Relaxed structures from a DFT study of Sn on Ir's site at the 1/2⟨110⟩ edge dislocation in Ir (Fm-3m)

They can include metastable forms and reference structures, such as a clean host or a free molecule. Learned potentials proposed many of the starting structures, and made any amorphous part.

The defect in the dipole's cell (Ir743Sn), relaxed in PBEsol with the first 502 atoms held:
744
Lattice="42.242 0 0 0.0701 26.5451 2.3458 0 0 9.383" pbc="T T T"
Ir 19.674 1.133 0.743
Ir 16.853 1.278 0.72
Ir 14.026 1.4 0.69
Ir 28.224 7.383 0.734
Ir 30.926 7.353 0.733
Ir 33.63 7.372 0.733
Ir 36.332 7.435 0.734
Ir 25.526 7.457 0.736
Ir 39.026 7.532 0.736
Ir 22.84 7.565 0.741
Ir 41.702 7.654 0.747
Ir 30.897 0.72 0.81
Ir 33.708 0.748 0.805
Ir 28.086 0.762 0.802
Ir 36.507 0.834 0.788
Ir 25.286 0.861 0.784
Ir 22.484 0.992 0.763
Ir 39.303 0.955 0.769
Ir 42.103 1.085 0.75
Ir 20.177 7.7 0.76
Ir 2.107 7.796 0.775
Ir 17.555 7.863 0.803
Ir 4.707 7.96 0.83
Ir 7.276 8.044 0.896
Ir 9.841 8.022 0.949
Ir 12.414 8.031 0.931
Ir 14.977 8.009 0.867
Ir 6.8 3.602 1.431
Ir 9.733 3.622 1.377
Ir 12.665 3.618 1.392
Ir 26.747 3.003 1.547
Ir 23.969 3.109 1.533
Ir 37.836 3.08 1.538
Ir 21.181 3.238 1.515
Ir 40.616 3.198 1.523
Ir 1.162 3.329 1.503
Ir 18.383 3.382 1.49
Ir 3.962 3.468 1.474
Ir 15.565 3.534 1.456
Ir 26.924 9.634 1.507
Ir 29.598 9.582 1.502
Ir 32.273 9.576 1.502
Ir 34.949 9.616 1.505
Ir 24.257 9.728 1.515
Ir 37.622 9.698 1.511
Ir 40.283 9.813 1.522
Ir 0.686 9.95 1.541
Ir 21.604 9.854 1.529
Ir 32.251 16.246 1.454
Ir 27.051 16.293 1.478
Ir 29.657 16.252 1.456
Ir 34.857 16.272 1.474
Ir 24.436 16.409 1.514
Ir 37.472 16.372 1.509
Ir 21.813 16.566 1.547
Ir 29.52 2.937 1.554
Ir 32.292 2.931 1.555
Ir 35.063 2.984 1.55
Ir 18.97 10.005 1.554
Ir 13.737 10.248 1.623
Ir 16.351 10.158 1.589
Ir 19.172 16.71 1.567
Ir 8.284 5.759 2.011
Ir 11.192 5.761 1.983
Ir 14.15 5.728 2.069
Ir 30.959 18.503 2.138
Ir 17.116 5.632 2.23
Ir 5.264 5.703 2.182
Ir 25.824 18.547 2.247
Ir 28.391 18.484 2.179
Ir 33.528 18.474 2.174
Ir 36.094 18.517 2.24
Ir 30.916 5.138 2.314
Ir 25.435 5.249 2.306
Ir 28.178 5.171 2.312
Ir 33.652 5.159 2.313
Ir 36.393 5.227 2.308
Ir 39.138 5.327 2.3
Ir 22.684 5.359 2.296
Ir 41.892 5.447 2.288
Ir 19.923 5.49 2.277
Ir 2.424 5.579 2.26
Ir 28.289 11.823 2.272
Ir 30.942 11.795 2.265
Ir 33.597 11.81 2.27
Ir 25.635 11.898 2.285
Ir 36.253 11.873 2.282
Ir 22.99 12.017 2.301
Ir 38.904 11.98 2.296
Ir 20.355 12.164 2.323
Ir 23.235 18.714 2.306
Ir 20.597 18.867 2.339
Ir 21.048 25.434 2.341
Ir 18.241 25.573 2.321
Ir 17.726 12.317 2.352
Ir 29.523 25.076 2.418
Ir 32.396 25.071 2.42
Ir 35.229 25.132 2.395
Ir 26.69 25.154 2.39
Ir 23.864 25.29 2.364
Ir 38.052 25.254 2.368
Ir 29.635 14.025 3.025
Ir 32.262 14.019 3.023
Ir 27.004 14.073 3.048
Ir 34.894 14.053 3.044
Ir 26.686 0.806 3.139
Ir 35.109 0.785 3.143
Ir 23.885 0.924 3.119
Ir 37.904 0.892 3.124
Ir 40.702 1.019 3.105
Ir 21.08 1.062 3.099
Ir 18.266 1.205 3.077
Ir 15.44 1.345 3.052
Ir 26.874 7.415 3.08
Ir 29.575 7.362 3.079
Ir 32.278 7.357 3.079
Ir 34.981 7.399 3.079
Ir 24.181 7.507 3.083
Ir 37.68 7.48 3.08
Ir 21.505 7.63 3.094
Ir 40.367 7.59 3.086
Ir 0.788 7.722 3.104
Ir 18.86 7.777 3.123
Ir 3.413 7.877 3.145
Ir 37.529 14.145 3.074
Ir 24.372 14.179 3.08
Ir 21.742 14.33 3.109
Ir 19.109 14.479 3.132
Ir 19.435 21.139 3.143
Ir 29.49 0.733 3.153
Ir 32.305 0.725 3.155
Ir 16.264 7.949 3.179
Ir 5.994 8.019 3.209
Ir 13.695 8.034 3.247
Ir 36.879 20.834 3.233
Ir 25.017 20.865 3.222
Ir 22.2 21.005 3.166
Ir 8.557 8.041 3.273
Ir 11.129 8.018 3.297
Ir 28.017 20.781 3.396
Ir 33.872 20.767 3.407
Ir 30.95 20.757 3.455
Ir 8.262 3.624 3.741
Ir 11.193 3.619 3.722
Ir 19.783 3.308 3.849
Ir 2.56 3.398 3.836
Ir 5.374 3.54 3.803
Ir 16.979 3.456 3.82
Ir 14.134 3.597 3.773
Ir 28.261 9.602 3.85
Ir 30.936 9.573 3.847
Ir 33.611 9.59 3.849
Ir 30.954 16.247 3.798
Ir 25.744 16.341 3.842
Ir 28.356 16.264 3.81
Ir 33.552 16.252 3.807
Ir 36.164 16.313 3.837
Ir 30.906 2.926 3.9
Ir 28.134 2.964 3.897
Ir 33.677 2.951 3.899
Ir 36.449 3.028 3.89
Ir 25.36 3.052 3.886
Ir 39.225 3.137 3.877
Ir 22.576 3.172 3.871
Ir 42.009 3.262 3.859
Ir 25.59 9.676 3.856
Ir 36.286 9.652 3.853
Ir 22.928 9.787 3.867
Ir 38.954 9.752 3.861
Ir 20.285 9.927 3.886
Ir 41.608 9.879 3.876
Ir 17.659 10.085 3.916
Ir 38.783 16.446 3.872
Ir 23.126 16.487 3.878
Ir 20.495 16.641 3.904
Ir 17.845 16.773 3.92
Ir 20.944 23.258 3.926
Ir 18.154 23.39 3.906
Ir 15.043 10.213 3.953
Ir 35.338 22.936 3.996
Ir 26.57 22.961 3.989
Ir 23.743 23.113 3.952
Ir 38.165 23.075 3.957
Ir 29.488 22.9 4.053
Ir 32.415 22.896 4.056
Ir 9.744 5.763 4.33
Ir 6.777 5.737 4.43
Ir 12.648 5.752 4.35
Ir 15.676 5.691 4.517
Ir 29.673 18.494 4.498
Ir 32.246 18.492 4.493
Ir 24.061 5.301 4.647
Ir 37.765 5.274 4.65
Ir 21.305 5.423 4.634
Ir 40.514 5.385 4.641
Ir 1.031 5.513 4.623
Ir 3.833 5.646 4.58
Ir 18.526 5.561 4.604
Ir 29.616 11.803 4.613
Ir 32.269 11.797 4.612
Ir 34.925 11.836 4.621
Ir 26.962 11.855 4.624
Ir 37.58 11.921 4.634
Ir 24.311 11.953 4.638
Ir 27.109 18.498 4.558
Ir 34.81 18.48 4.551
Ir 24.535 18.626 4.624
Ir 37.382 18.587 4.618
Ir 29.547 5.148 4.66
Ir 32.284 5.142 4.66
Ir 26.807 5.205 4.655
Ir 35.022 5.188 4.657
Ir 40.225 12.045 4.651
Ir 21.671 12.089 4.657
Ir 19.04 12.241 4.683
Ir 16.41 12.382 4.713
Ir 21.922 18.794 4.672
Ir 19.265 18.933 4.693
Ir 25.277 25.217 4.721
Ir 36.641 25.188 4.726
Ir 39.46 25.323 4.703
Ir 22.454 25.363 4.698
Ir 19.644 25.504 4.677
Ir 16.84 25.638 4.656
Ir 28.104 25.104 4.752
Ir 30.959 25.069 4.769
Ir 33.817 25.09 4.755
Ir 19.675 1.132 5.434
Ir 42.103 1.085 5.442
Ir 16.853 1.279 5.411
Ir 14.027 1.4 5.381
Ir 28.224 7.383 5.425
Ir 30.926 7.353 5.424
Ir 33.63 7.372 5.425
Ir 36.332 7.435 5.425
Ir 25.526 7.457 5.427
Ir 39.026 7.532 5.428
Ir 22.84 7.565 5.433
Ir 41.702 7.653 5.439
Ir 28.32 14.043 5.38
Ir 30.949 14.017 5.367
Ir 33.577 14.03 5.377
Ir 25.687 14.118 5.41
Ir 36.212 14.091 5.404
Ir 38.845 14.211 5.434
Ir 23.057 14.252 5.441
Ir 30.897 0.719 5.501
Ir 33.708 0.748 5.496
Ir 28.086 0.762 5.494
Ir 36.507 0.834 5.479
Ir 25.286 0.861 5.475
Ir 22.484 0.992 5.455
Ir 39.303 0.955 5.46
Ir 20.177 7.7 5.451
Ir 2.107 7.796 5.467
Ir 17.555 7.863 5.494
Ir 4.706 7.96 5.521
Ir 20.427 14.406 5.467
Ir 17.789 14.546 5.487
Ir 23.603 20.935 5.532
Ir 38.296 20.897 5.538
Ir 20.814 21.075 5.497
Ir 18.057 21.2 5.483
Ir 7.276 8.044 5.588
Ir 9.841 8.022 5.641
Ir 12.414 8.031 5.622
Ir 14.977 8.009 5.559
Ir 26.485 20.814 5.643
Ir 35.393 20.793 5.664
Ir 29.5 20.763 5.789
Ir 32.4 20.757 5.793
Ir 15.564 3.534 6.148
Ir 6.8 3.602 6.122
Ir 9.733 3.622 6.068
Ir 12.665 3.618 6.084
Ir 32.252 16.246 6.146
Ir 29.657 16.252 6.147
Ir 29.52 2.937 6.245
Ir 32.292 2.931 6.246
Ir 26.747 3.003 6.238
Ir 35.063 2.984 6.241
Ir 23.969 3.109 6.225
Ir 37.836 3.08 6.229
Ir 21.181 3.238 6.207
Ir 40.616 3.198 6.214
Ir 1.162 3.329 6.194
Ir 18.384 3.381 6.181
Ir 3.962 3.468 6.166
Ir 26.924 9.634 6.198
Ir 29.598 9.582 6.194
Ir 32.273 9.576 6.193
Ir 34.949 9.616 6.197
Ir 24.257 9.728 6.206
Ir 37.622 9.698 6.203
Ir 40.283 9.813 6.213
Ir 0.686 9.95 6.232
Ir 21.604 9.854 6.221
Ir 18.97 10.005 6.245
Ir 27.051 16.293 6.17
Ir 34.857 16.272 6.165
Ir 24.436 16.409 6.206
Ir 37.472 16.372 6.201
Ir 21.813 16.566 6.238
Ir 13.737 10.248 6.314
Ir 16.351 10.158 6.28
Ir 19.172 16.71 6.259
Ir 25.15 23.037 6.315
Ir 36.757 23.004 6.319
Ir 22.343 23.187 6.283
Ir 19.548 23.326 6.261
Ir 28.011 22.911 6.367
Ir 30.954 22.9 6.408
Ir 33.889 22.899 6.375
Ir 8.284 5.759 6.702
Ir 11.192 5.761 6.675
Ir 14.15 5.728 6.76
Ir 30.959 18.503 6.829
Ir 17.116 5.632 6.922
Ir 5.264 5.703 6.873
Ir 25.824 18.547 6.938
Ir 28.391 18.484 6.871
Ir 33.528 18.475 6.865
Ir 36.094 18.518 6.931
Ir 30.916 5.138 7.006
Ir 25.435 5.249 6.998
Ir 28.178 5.17 7.004
Ir 33.652 5.159 7.005
Ir 36.393 5.227 7
Ir 39.138 5.327 6.992
Ir 22.684 5.359 6.987
Ir 41.892 5.447 6.98
Ir 19.923 5.49 6.968
Ir 2.424 5.579 6.952
Ir 28.289 11.823 6.963
Ir 30.942 11.795 6.957
Ir 33.597 11.81 6.962
Ir 25.635 11.898 6.976
Ir 36.253 11.873 6.973
Ir 22.99 12.017 6.993
Ir 38.904 11.98 6.988
Ir 20.355 12.164 7.015
Ir 17.726 12.317 7.043
Ir 23.235 18.714 6.997
Ir 20.597 18.867 7.031
Ir 21.048 25.434 7.033
Ir 18.241 25.573 7.013
Ir 29.523 25.076 7.109
Ir 32.396 25.071 7.111
Ir 35.229 25.132 7.087
Ir 26.691 25.154 7.082
Ir 23.864 25.29 7.055
Ir 38.052 25.254 7.06
Ir 15.44 1.345 7.743
Ir 29.635 14.025 7.717
Ir 32.262 14.019 7.715
Ir 27.004 14.073 7.74
Ir 34.894 14.053 7.735
Ir 29.49 0.733 7.845
Ir 32.305 0.726 7.846
Ir 26.686 0.806 7.831
Ir 35.109 0.785 7.834
Ir 23.885 0.924 7.811
Ir 37.904 0.892 7.816
Ir 40.702 1.019 7.797
Ir 21.08 1.062 7.791
Ir 18.266 1.205 7.769
Ir 26.874 7.415 7.772
Ir 29.575 7.362 7.77
Ir 32.278 7.357 7.77
Ir 34.981 7.399 7.771
Ir 24.181 7.507 7.775
Ir 37.68 7.48 7.772
Ir 21.505 7.63 7.786
Ir 40.367 7.59 7.777
Ir 0.788 7.722 7.796
Ir 18.86 7.777 7.815
Ir 3.413 7.877 7.837
Ir 37.529 14.145 7.766
Ir 24.372 14.179 7.771
Ir 21.742 14.33 7.801
Ir 19.109 14.479 7.824
Ir 19.435 21.139 7.835
Ir 16.264 7.949 7.87
Ir 5.994 8.019 7.9
Ir 13.695 8.034 7.938
Ir 36.879 20.834 7.925
Ir 25.017 20.865 7.913
Ir 22.2 21.005 7.857
Ir 8.558 8.041 7.964
Ir 11.129 8.018 7.988
Ir 28.017 20.781 8.088
Ir 30.95 20.757 8.147
Ir 33.872 20.767 8.099
Ir 8.262 3.625 8.433
Ir 11.194 3.619 8.413
Ir 19.783 3.308 8.541
Ir 2.56 3.398 8.527
Ir 5.374 3.54 8.494
Ir 16.979 3.456 8.511
Ir 14.134 3.597 8.465
Ir 28.261 9.602 8.542
Ir 30.935 9.573 8.539
Ir 33.611 9.59 8.54
Ir 25.59 9.676 8.547
Ir 36.286 9.652 8.545
Ir 30.954 16.247 8.49
Ir 25.744 16.341 8.533
Ir 28.356 16.264 8.501
Ir 33.552 16.252 8.499
Ir 36.164 16.312 8.528
Ir 30.906 2.926 8.592
Ir 28.134 2.964 8.589
Ir 33.677 2.951 8.591
Ir 36.449 3.028 8.582
Ir 25.359 3.052 8.578
Ir 39.225 3.137 8.568
Ir 22.576 3.172 8.562
Ir 42.009 3.262 8.551
Ir 22.928 9.787 8.558
Ir 38.954 9.752 8.553
Ir 20.285 9.927 8.577
Ir 41.608 9.879 8.567
Ir 17.659 10.085 8.608
Ir 15.043 10.213 8.644
Ir 38.783 16.446 8.564
Ir 23.126 16.487 8.569
Ir 20.495 16.641 8.596
Ir 17.845 16.773 8.612
Ir 23.743 23.113 8.644
Ir 38.165 23.075 8.649
Ir 20.944 23.258 8.617
Ir 18.154 23.39 8.598
Ir 29.487 22.9 8.744
Ir 32.415 22.896 8.747
Ir 35.338 22.936 8.687
Ir 26.57 22.961 8.68
Ir 9.744 5.764 9.022
Ir 12.648 5.752 9.041
Ir 6.776 5.737 9.122
Ir 15.676 5.691 9.209
Ir 27.109 18.498 9.25
Ir 29.673 18.494 9.189
Ir 32.246 18.492 9.185
Ir 34.81 18.48 9.243
Ir 26.807 5.205 9.347
Ir 35.022 5.188 9.348
Ir 24.061 5.301 9.339
Ir 37.765 5.274 9.342
Ir 21.305 5.423 9.326
Ir 40.515 5.385 9.332
Ir 1.031 5.513 9.315
Ir 3.833 5.646 9.271
Ir 18.526 5.561 9.295
Ir 29.616 11.803 9.304
Ir 32.269 11.797 9.303
Ir 34.925 11.836 9.313
Ir 26.962 11.855 9.315
Ir 37.58 11.921 9.326
Ir 24.311 11.953 9.33
Ir 40.225 12.045 9.342
Ir 21.671 12.089 9.349
Ir 24.535 18.626 9.316
Ir 37.382 18.586 9.31
Ir 16.84 25.638 9.348
Ir 29.547 5.148 9.351
Ir 32.284 5.142 9.352
Ir 19.04 12.241 9.374
Ir 16.41 12.382 9.404
Ir 21.922 18.794 9.363
Ir 19.265 18.933 9.385
Ir 28.104 25.105 9.444
Ir 33.817 25.09 9.447
Ir 25.277 25.217 9.413
Ir 36.641 25.188 9.417
Ir 39.46 25.323 9.395
Ir 22.454 25.363 9.389
Ir 19.644 25.504 9.369
Ir 30.959 25.069 9.461
Ir 28.32 14.043 10.071
Ir 30.949 14.017 10.059
Ir 33.577 14.03 10.068
Ir 25.687 14.118 10.101
Ir 36.212 14.091 10.096
Ir 38.845 14.211 10.126
Ir 23.057 14.252 10.132
Ir 20.427 14.406 10.159
Ir 17.789 14.546 10.179
Ir 23.603 20.935 10.224
Ir 38.296 20.897 10.23
Ir 20.814 21.075 10.189
Ir 18.057 21.2 10.175
Ir 26.485 20.814 10.335
Ir 35.392 20.793 10.356
Ir 29.5 20.763 10.481
Ir 32.401 20.757 10.484
Ir 25.15 23.037 11.006
Ir 36.757 23.004 11.011
Ir 22.343 23.187 10.975
Ir 19.548 23.326 10.952
Ir 28.011 22.911 11.059
Ir 30.954 22.9 11.099
Ir 33.889 22.899 11.067
Ir 2.665 1.222 0.731
Ir 5.488 1.355 0.706
Ir 8.315 1.442 0.677
Ir 11.184 1.452 0.668
Ir 40.093 16.521 1.542
Ir 3.312 10.098 1.57
Ir 5.931 10.22 1.607
Ir 8.541 10.268 1.634
Ir 11.138 10.269 1.638
Ir 0.486 16.66 1.563
Ir 3.141 16.782 1.577
Ir 5.797 16.84 1.575
Ir 16.516 16.827 1.579
Ir 8.511 16.899 1.58
Ir 11.176 16.942 1.589
Ir 13.849 16.905 1.584
Ir 41.544 12.114 2.315
Ir 1.935 12.259 2.34
Ir 38.679 18.671 2.3
Ir 41.313 18.821 2.337
Ir 40.863 25.39 2.347
Ir 1.421 25.524 2.328
Ir 4.218 25.654 2.307
Ir 15.442 25.697 2.3
Ir 7.017 25.753 2.289
Ir 12.641 25.781 2.283
Ir 4.568 12.388 2.371
Ir 15.095 12.432 2.384
Ir 7.204 12.473 2.4
Ir 9.836 12.496 2.417
Ir 12.463 12.488 2.41
Ir 1.719 18.949 2.352
Ir 17.926 18.994 2.352
Ir 4.383 19.051 2.355
Sn 7.13 19.142 2.359
Ir 15.233 19.091 2.356
Ir 9.879 19.169 2.358
Ir 12.555 19.151 2.357
Ir 6.9 1.406 3.036
Ir 12.61 1.436 3.023
Ir 9.746 1.453 3.014
Ir 1.263 1.152 3.087
Ir 4.074 1.291 3.065
Ir 40.16 14.284 3.102
Ir 0.552 14.428 3.126
Ir 3.195 14.559 3.144
Ir 16.466 14.604 3.149
Ir 0.22 21.096 3.147
Ir 2.972 21.214 3.135
Ir 5.697 21.345 3.139
Ir 13.944 21.342 3.126
Ir 16.685 21.254 3.132
Ir 8.493 21.413 3.134
Ir 11.208 21.384 3.122
Ir 5.847 14.652 3.16
Ir 8.506 14.707 3.17
Ir 11.16 14.722 3.171
Ir 13.814 14.686 3.163
Ir 39.697 20.964 3.17
Ir 2.001 10.023 3.9
Ir 4.622 10.168 3.935
Ir 41.41 16.593 3.9
Ir 1.815 16.728 3.916
Ir 4.483 16.839 3.925
Ir 9.83 16.947 3.932
Ir 12.51 16.933 3.932
Ir 15.182 16.872 3.929
Ir 40.961 23.214 3.931
Ir 1.5 23.345 3.912
Ir 4.27 23.476 3.902
Ir 15.377 23.503 3.892
Ir 7.058 23.557 3.884
Ir 9.846 23.613 3.886
Ir 12.609 23.579 3.883
Ir 7.238 10.255 3.969
Ir 9.84 10.272 3.984
Ir 12.436 10.264 3.979
Ir 7.155 16.874 3.959
Ir 5.618 25.711 4.645
Ir 14.043 25.747 4.637
Ir 8.418 25.788 4.629
Ir 11.231 25.797 4.625
Ir 0.619 12.187 4.673
Ir 3.252 12.331 4.7
Ir 5.885 12.437 4.731
Ir 13.778 12.468 4.744
Ir 39.987 18.75 4.668
Ir 0.394 18.888 4.695
Ir 3.076 19.007 4.707
Ir 16.585 19.047 4.701
Ir 5.756 19.095 4.737
Ir 13.893 19.127 4.705
Ir 8.503 19.155 4.738
Ir 11.188 19.166 4.71
Ir 42.263 25.459 4.684
Ir 2.823 25.586 4.663
Ir 8.522 12.489 4.756
Ir 11.149 12.5 4.761
Ir 2.667 1.221 5.422
Ir 5.488 1.355 5.396
Ir 8.315 1.442 5.367
Ir 11.182 1.451 5.361
Ir 41.477 14.357 5.46
Ir 1.872 14.496 5.481
Ir 4.521 14.615 5.498
Ir 7.177 14.675 5.522
Ir 9.832 14.724 5.518
Ir 12.488 14.71 5.513
Ir 15.141 14.651 5.502
Ir 41.085 21.03 5.501
Ir 1.599 21.156 5.485
Ir 4.345 21.268 5.475
Ir 7.095 21.343 5.465
Ir 15.313 21.302 5.474
Ir 9.84 21.388 5.467
Ir 12.573 21.368 5.468
Ir 40.094 16.521 6.234
Ir 5.67 23.511 6.23
Ir 13.99 23.545 6.232
Ir 16.765 23.45 6.244
Ir 8.447 23.582 6.222
Ir 11.221 23.596 6.231
Ir 3.313 10.099 6.262
Ir 5.931 10.221 6.299
Ir 8.541 10.268 6.325
Ir 11.137 10.27 6.33
Ir 0.489 16.663 6.255
Ir 3.145 16.784 6.267
Ir 16.515 16.827 6.27
Ir 5.816 16.878 6.282
Ir 8.496 16.933 6.286
Ir 11.173 16.942 6.279
Ir 13.847 16.907 6.276
Ir 39.563 23.146 6.288
Ir 0.112 23.28 6.266
Ir 2.891 23.405 6.252
Ir 41.544 12.115 7.007
Ir 1.935 12.259 7.031
Ir 38.678 18.671 6.992
Ir 41.308 18.822 7.028
Ir 1.727 18.949 7.044
Ir 17.928 18.994 7.044
Ir 4.405 19.055 7.048
Ir 7.128 19.132 7.049
Ir 15.238 19.091 7.048
Ir 9.856 19.167 7.049
Ir 12.546 19.152 7.049
Ir 40.862 25.39 7.039
Ir 1.421 25.524 7.02
Ir 4.219 25.651 7.001
Ir 7.017 25.748 6.984
Ir 15.442 25.697 6.992
Ir 9.826 25.802 6.972
Ir 12.641 25.781 6.977
Ir 4.568 12.391 7.061
Ir 15.095 12.432 7.075
Ir 7.204 12.477 7.088
Ir 9.836 12.499 7.107
Ir 12.463 12.488 7.101
Ir 6.901 1.407 7.727
Ir 12.612 1.438 7.713
Ir 9.742 1.453 7.706
Ir 1.262 1.153 7.777
Ir 4.076 1.29 7.756
Ir 40.16 14.284 7.794
Ir 0.552 14.428 7.817
Ir 3.193 14.559 7.833
Ir 16.467 14.604 7.84
Ir 0.223 21.095 7.838
Ir 2.973 21.214 7.829
Ir 5.721 21.31 7.812
Ir 13.941 21.34 7.817
Ir 16.684 21.254 7.824
Ir 8.466 21.372 7.808
Ir 11.205 21.383 7.816
Ir 5.847 14.658 7.854
Ir 8.507 14.712 7.865
Ir 11.162 14.722 7.86
Ir 13.815 14.686 7.854
Ir 39.699 20.964 7.861
Ir 2.002 10.024 8.592
Ir 4.622 10.168 8.626
Ir 41.41 16.593 8.591
Ir 1.814 16.727 8.61
Ir 4.476 16.832 8.619
Ir 7.156 16.915 8.629
Ir 9.838 16.941 8.628
Ir 12.511 16.932 8.625
Ir 15.182 16.872 8.62
Ir 40.961 23.214 8.622
Ir 1.504 23.344 8.603
Ir 4.285 23.461 8.587
Ir 15.376 23.502 8.583
Ir 7.059 23.567 8.563
Ir 9.831 23.596 8.571
Ir 12.605 23.577 8.575
Ir 7.238 10.256 8.658
Ir 9.841 10.271 8.676
Ir 12.435 10.265 8.67
Ir 5.616 25.709 9.336
Ir 14.042 25.746 9.328
Ir 8.421 25.788 9.319
Ir 11.233 25.799 9.318
Ir 0.619 12.185 9.364
Ir 3.253 12.334 9.392
Ir 5.887 12.435 9.421
Ir 8.52 12.486 9.447
Ir 13.778 12.466 9.435
Ir 39.987 18.75 9.359
Ir 0.394 18.888 9.381
Ir 3.076 19.005 9.387
Ir 16.585 19.046 9.392
Ir 5.755 19.097 9.36
Ir 13.893 19.127 9.391
Ir 8.502 19.156 9.36
Ir 11.188 19.164 9.389
Ir 42.264 25.458 9.375
Ir 2.821 25.587 9.356
Ir 11.148 12.502 9.453
Ir 7.096 21.386 10.132
Ir 41.476 14.356 10.152
Ir 1.868 14.495 10.172
Ir 4.511 14.596 10.184
Ir 7.177 14.685 10.202
Ir 9.84 14.706 10.205
Ir 12.49 14.709 10.205
Ir 15.141 14.65 10.193
Ir 41.086 21.031 10.192
Ir 1.6 21.155 10.179
Ir 4.354 21.262 10.17
Ir 15.313 21.302 10.165
Ir 9.832 21.381 10.161
Ir 12.573 21.365 10.162
Ir 2.895 23.404 10.94
Ir 16.765 23.45 10.936
Ir 5.671 23.516 10.926
Ir 13.99 23.545 10.923
Ir 8.447 23.587 10.917
Ir 11.218 23.595 10.919
Ir 39.564 23.146 10.98
Ir 0.113 23.28 10.957
Ir 9.826 25.805 11.662
